Relaxed structures: Ti4WC4N

In Ti4WC4N, every Ti atom was replaced by V or Cr. Each began in the structure of Ti4WC4N, and the atoms and the lattice relaxed within its symmetry.

Ti4WC4N (R-3m), relaxed in PBEsol:
{"group": "R-3m", "cell": {"a": 3.026, "c": 37.163}, "sites": [["C", "6c", 0, 0, 0.1009], ["C", "6c", 0, 0, 0.2996], ["N", "3b", 0, 0, 0.5], ["Ti", "6c", 0, 0, 0.1998], ["Ti", "6c", 0, 0, 0.4009], ["W", "3a", 0, 0, 0]]}

V4WC4N (R-3m), relaxed in PBEsol:
{"group": "R-3m", "cell": {"a": 2.94, "c": 36.125}, "sites": [["C", "6c", 0, 0, 0.1017], ["C", "6c", 0, 0, 0.2971], ["N", "3b", 0, 0, 0.5], ["V", "6c", 0, 0, 0.2003], ["V", "6c", 0, 0, 0.4033], ["W", "3a", 0, 0, 0]]}

Cr4WC4N (R-3m), spin-polarized, relaxed in PBEsol:
{"group": "R-3m", "cell": {"a": 2.926, "c": 35.193}, "sites": [["C", "6c", 0, 0, 0.102], ["C", "6c", 0, 0, 0.296], ["Cr", "6c", 0, 0, 0.2002], ["Cr", "6c", 0, 0, 0.4032], ["N", "3b", 0, 0, 0.5], ["W", "3a", 0, 0, 0]]}

V4WC4N (R-3m), held on the lattice of Ti4WC4N, relaxed in r2SCAN:
{"group": "R-3m", "cell": {"a": 3.047, "c": 37.42}, "sites": [["C", "6c", 0, 0, 0.1014], ["C", "6c", 0, 0, 0.2982], ["N", "3b", 0, 0, 0.5], ["V", "6c", 0, 0, 0.2012], ["V", "6c", 0, 0, 0.4035], ["W", "3a", 0, 0, 0]]}

V4WC4N (R-3m), held on the lattice of Ti4WC4N, relaxed in PBEsol:
{"group": "R-3m", "cell": {"a": 3.026, "c": 37.163}, "sites": [["C", "6c", 0, 0, 0.1014], ["C", "6c", 0, 0, 0.2979], ["N", "3b", 0, 0, 0.5], ["V", "6c", 0, 0, 0.2009], ["V", "6c", 0, 0, 0.4034], ["W", "3a", 0, 0, 0]]}
